Relaxed structures from a DFT study of an ordered monolayer of the alkyne C20H38 (Ge-H* + R-C≡CH → Ge-CH=CHR*, R = octadecyl) on Ge(100)-(2×1), with one H on each dimer atom; 3.13 molecules per nm², 1 per cell

They can include metastable forms, forms that only their symmetry keeps from distorting, and reference structures, such as a clean host or a free molecule. Many lattices were held, and may come from another functional. Learned potentials proposed many of the starting structures, and made any amorphous part.

A slab (20 C, 14 Ge and 44 H atoms), relaxed in rev-vdW-DF2 with the first 8 atoms held:
78
Lattice="5.6567 -5.6567 0 2.8284 2.8284 0 0 0 54" pbc="T T F"
H 4.811 -3.675 1
H 6.503 -1.982 1
H 1.98 -0.848 1.007
H 3.677 0.848 1.007
Ge 5.657 -2.828 1.937
Ge 2.828 0 1.937
Ge 4.243 -1.414 3.352
Ge 1.414 1.414 3.352
Ge 5.632 -5.63 4.798
Ge 2.845 -2.846 4.799
Ge 1.411 -1.406 6.169
Ge 4.238 -4.237 6.326
Ge 2.827 0.008 7.572
Ge 5.657 -2.828 7.822
Ge 4.175 -1.318 9.153
Ge 1.486 1.334 9.162
Ge 2.301 -2.267 10.44
Ge 3.329 2.309 10.483
H 6.344 -3.026 11.841
H 2.709 -2.647 11.892
C 2.741 2.671 12.316
C 7.097 -2.909 12.637
H 0.686 -0.052 13.089
H 4.566 -2.223 13.236
H 5.523 -0.82 13.705
C 6.517 -2.723 14.011
C 5.259 -1.847 14.013
H 6.237 -3.722 14.405
H 2.559 -1.427 14.57
H 7.279 -2.323 14.704
H 3.461 0.036 14.981
C 3.244 -0.995 15.326
C 4.539 -1.808 15.358
H 4.311 -2.842 15.683
H 3.375 2.234 15.932
H 5.215 -1.39 16.13
H 1.436 0.881 16.334
C 2.544 -0.944 16.684
C 1.237 -0.153 16.677
H 2.342 -1.977 17.029
H 7.033 -2.585 17.299
H 3.232 -0.505 17.433
H 5.096 -3.94 17.698
C 7.727 -2.146 18.042
C 0.549 -0.109 18.042
H 3.181 1.686 18.387
H 5.044 -1.733 18.661
H 1.243 0.331 18.786
H 3.115 -3.095 19.069
C 7.041 -2.101 19.408
C 5.739 -1.302 19.408
H 6.837 -3.135 19.749
H 3.049 -0.904 20.032
H 4.909 -4.497 20.153
H 3.944 0.568 20.43
C 5.051 -1.261 20.772
C 3.745 -0.466 20.774
H 4.85 -2.296 21.111
H 1.048 -0.102 21.425
H 5.744 -0.827 21.519
H 1.932 1.386 21.783
C 3.064 -0.423 22.143
C 1.75 0.357 22.149
H 2.876 -1.458 22.489
H 7.551 -2.113 22.809
H 3.757 0.022 22.883
H 5.594 -3.442 23.144
C 5.421 -4.467 23.526
C 1.086 0.421 23.525
H 0.912 -0.608 23.897
H 5.552 -1.279 24.156
H 1.784 0.888 24.247
H 3.556 -2.593 24.571
C 4.754 -4.389 24.9
C 6.248 -0.816 24.875
H 7.428 -2.586 25.284
H 5.441 -3.898 25.614
H 5.759 -0.818 25.862

A slab (20 C, 14 Ge and 44 H atoms), relaxed in rev-vdW-DF2 with the first 8 atoms held:
78
Lattice="5.6567 -5.6567 0 2.8284 2.8284 0 0 0 54" pbc="T T F"
H 4.811 -3.675 1
H 6.503 -1.982 1
H 1.98 -0.848 1.007
H 3.677 0.848 1.007
Ge 5.657 -2.828 1.937
Ge 2.828 0 1.937
Ge 4.243 -1.414 3.352
Ge 1.414 1.414 3.352
Ge 5.636 -5.636 4.796
Ge 2.849 -2.848 4.802
Ge 4.236 1.414 6.172
Ge 4.247 -4.246 6.324
Ge 2.823 -0.001 7.578
Ge 5.67 -2.839 7.821
Ge 4.167 -1.351 9.145
Ge 1.513 1.347 9.181
Ge 5.126 0.516 10.434
Ge 0.551 -0.511 10.494
H 5.507 0.12 11.89
H 5.757 -3.667 12.241
C 2.949 2.705 12.362
C 5.624 -4.552 12.881
H 2.804 1.826 13.007
H 5.959 -1.277 13.756
H 3.961 -2.556 13.875
C 5.218 -4.272 14.3
C 3.866 -3.544 14.364
H 5.985 -3.646 14.798
H 7.991 -2.393 14.865
H 4.104 -0.306 15.088
H 2.112 -1.608 15.386
C 6.141 -0.539 15.776
C 4.8 0.198 15.788
H 6.018 -1.534 16.248
H 4.044 -2.822 16.404
H 2.153 0.631 16.426
H 3.037 2.1 16.86
C 4.153 0.274 17.171
C 2.841 1.059 17.183
H 3.969 -0.752 17.546
H 5.818 -4.165 17.787
H 4.861 0.734 17.888
H 6.732 -2.725 18.251
C 2.147 1.076 18.545
C 6.51 -3.766 18.556
H 1.928 0.037 18.859
H 3.818 -3.349 19.161
H 2.841 1.482 19.307
H 4.731 -1.902 19.602
C 5.807 -3.754 19.913
C 4.513 -2.94 19.92
H 5.587 -4.795 20.222
H 4.647 0.282 20.547
H 6.498 -3.351 20.679
H 2.72 -1.081 20.952
C 3.82 -2.916 21.283
C 2.517 -2.116 21.291
H 6.442 -1.126 21.607
H 4.513 -2.495 22.037
H 2.65 1.076 21.951
H 0.709 -0.266 22.308
C 4.668 0.75 22.661
C 3.355 1.533 22.673
H 4.478 -0.286 23.003
H 6.329 -3.768 23.347
H 2.535 -1.637 23.401
H 7.201 -2.268 23.677
C 7.031 -3.293 24.06
C 2.696 1.595 24.052
H 2.523 0.565 24.422
H 4.334 -2.935 24.713
H 3.397 2.06 24.772
H 5.174 -1.42 25.115
C 6.373 -3.217 25.438
C 5.039 -2.47 25.423
H 6.221 -4.243 25.822
H 7.065 -2.728 26.147
H 4.561 -2.469 26.416

A slab (20 C, 14 Ge and 44 H atoms), relaxed in rev-vdW-DF2 with the first 8 atoms held:
78
Lattice="5.6567 -5.6567 0 2.8284 2.8284 0 0 0 54" pbc="T T F"
H 4.811 -3.675 1
H 6.503 -1.982 1
H 1.98 -0.848 1.007
H 3.677 0.848 1.007
Ge 5.657 -2.828 1.937
Ge 2.828 0 1.937
Ge 4.243 -1.414 3.352
Ge 1.414 1.414 3.352
Ge 2.851 -2.851 4.794
Ge 8.463 -2.807 4.804
Ge 1.422 -1.416 6.167
Ge 7.063 -1.413 6.33
Ge 2.838 -0.002 7.571
Ge 5.652 -2.83 7.83
Ge 1.482 1.313 9.148
Ge 4.154 -1.338 9.177
Ge 5.116 0.526 10.485
Ge 3.325 2.297 10.484
H 5.529 0.108 11.936
C 5.746 -5.411 12.228
H 4.943 -4.661 12.217
H 1.633 -0.687 13.319
C 0.825 0.061 13.333
H 5.701 -2.934 13.814
H 4.373 -3.971 14.35
C 6.351 -4.831 14.621
C 5.395 -3.639 14.611
H 1.707 1.175 14.903
H 4.832 -0.956 15.203
H 0.405 0.123 15.431
H 3.449 -1.941 15.691
C 5.366 -2.916 15.959
C 4.483 -1.668 15.978
H 6.398 -2.634 16.246
H 3.989 1.006 16.617
H 5.018 -3.618 16.743
H 2.579 0.051 17.088
C 4.469 -0.974 17.342
C 3.618 0.295 17.381
H 5.508 -0.727 17.636
H 0.347 0.145 18.032
H 4.1 -1.684 18.108
H 7.397 -3.619 18.461
C 3.608 0.979 18.749
C 2.776 2.262 18.781
H 1.819 -1.62 19.055
H 5.196 -3.542 19.425
H 3.219 0.272 19.509
H 6.563 -1.623 19.827
C 5.576 -5.544 20.151
C 4.769 -4.246 20.166
H 0.956 0.321 20.479
H 4.379 -1.56 20.817
H 2.329 2.239 20.899
H 2.904 -2.456 21.2
C 4.729 -3.571 21.537
C 3.937 -2.263 21.551
H 5.764 -3.375 21.879
H 3.57 0.426 22.223
H 4.294 -4.27 22.277
H 2.081 -0.459 22.572
C 3.89 -1.595 22.926
C 3.11 -0.28 22.941
H 4.923 -1.411 23.277
H 2.75 2.4 23.622
H 3.441 -2.294 23.658
H 6.907 -4.131 23.947
C 3.045 0.374 24.322
C 2.274 1.695 24.332
H 4.073 0.546 24.695
H 4.741 -4.095 24.993
H 2.578 -0.329 25.038
H 6.054 -2.108 25.388
C 7.851 -3.306 25.712
C 7.103 -1.973 25.699
H 0.39 -0.326 26.098
H 1.704 1.655 26.418
H 7.098 -1.498 26.693
